Relaxed structures from a DFT study of gaseous cyclohexene

They can include metastable forms and fragments. An ion may have rearranged or come apart. Learned potentials proposed many of the starting structures.

The neutral form of the molecule with SMILES C1=CCCCC1 (6 C and 10 H atoms, singlet), relaxed in ωB97X-D3(BJ):
16
pbc="F F F"
C 1.511 0.362 0.027
C 0.68 1.381 -0.218
C -0.82 1.228 -0.301
C -1.238 -0.241 -0.422
C -0.46 -1.109 0.57
C 1.043 -1.05 0.282
H 2.592 0.546 0.049
H 1.093 2.385 -0.372
H -1.28 1.682 0.597
H -1.205 1.809 -1.156
H -1.03 -0.594 -1.448
H -2.324 -0.344 -0.264
H -0.814 -2.153 0.538
H -0.649 -0.741 1.594
H 1.287 -1.677 -0.596
H 1.613 -1.483 1.122

The cation of the molecule with SMILES C1=CCCCC1 (6 C and 10 H atoms, charge +1, doublet), relaxed in ωB97X-D3(BJ):
16
pbc="F F F"
C 1.524 0.322 0.044
C 0.648 1.398 -0.231
C -0.798 1.204 -0.355
C -1.25 -0.256 -0.429
C -0.483 -1.115 0.579
C 1.025 -1.024 0.336
H 2.607 0.499 0.005
H 1.068 2.408 -0.325
H -1.204 1.714 0.555
H -1.19 1.842 -1.17
H -1.082 -0.633 -1.453
H -2.332 -0.316 -0.248
H -0.803 -2.165 0.519
H -0.703 -0.78 1.607
H 1.332 -1.613 -0.566
H 1.641 -1.485 1.131

The neutral form of the molecule with SMILES [CH]1C=CCCC1 (6 C and 9 H atoms, doublet), relaxed in ωB97X-D3(BJ):
15
pbc="F F F"
C -1.503 0.339 -0.064
C -0.679 1.456 -0.165
C 0.702 1.373 -0.019
C 1.371 0.051 0.235
C 0.528 -1.114 -0.298
C -0.923 -1.025 0.189
H -2.588 0.45 -0.145
H -1.134 2.435 -0.349
H 1.313 2.279 -0.066
H 2.378 0.036 -0.216
H 1.532 -0.076 1.325
H 0.974 -2.078 -0.004
H 0.534 -1.078 -1.401
H -1.54 -1.801 -0.296
H -0.965 -1.246 1.274

The cation of the molecule with SMILES [CH]1C=CCCC1 (6 C and 9 H atoms, charge +1, singlet), relaxed in ωB97X-D3(BJ):
15
pbc="F F F"
C -1.475 0.29 -0.086
C -0.719 1.447 -0.223
C 0.65 1.359 -0.009
C 1.361 0.086 0.209
C 0.581 -1.134 -0.279
C -0.89 -1.047 0.125
H -2.57 0.38 -0.074
H -1.202 2.417 -0.366
H 1.228 2.29 0.064
H 2.372 0.15 -0.228
H 1.549 0.057 1.307
H 1.032 -2.059 0.104
H 0.645 -1.18 -1.379
H -1.516 -1.806 -0.374
H -1.044 -1.25 1.21

The anion of the molecule with SMILES [CH]1C=CCCC1 (6 C and 9 H atoms, charge -1, singlet), relaxed in ωB97X-D3(BJ):
15
pbc="F F F"
C 0.405 1.358 -0.684
C 1.452 0.458 -0.471
C 1.322 -0.853 -0.006
C -0.064 -1.358 0.337
C -0.991 -0.189 0.721
C -1.004 0.908 -0.362
H 0.593 2.382 -1.028
H 2.473 0.818 -0.678
H 2.199 -1.488 0.165
H -0.549 -1.912 -0.501
H -0.031 -2.08 1.18
H -0.615 0.257 1.661
H -2.019 -0.555 0.917
H -1.548 0.501 -1.247
H -1.625 1.755 -0.005
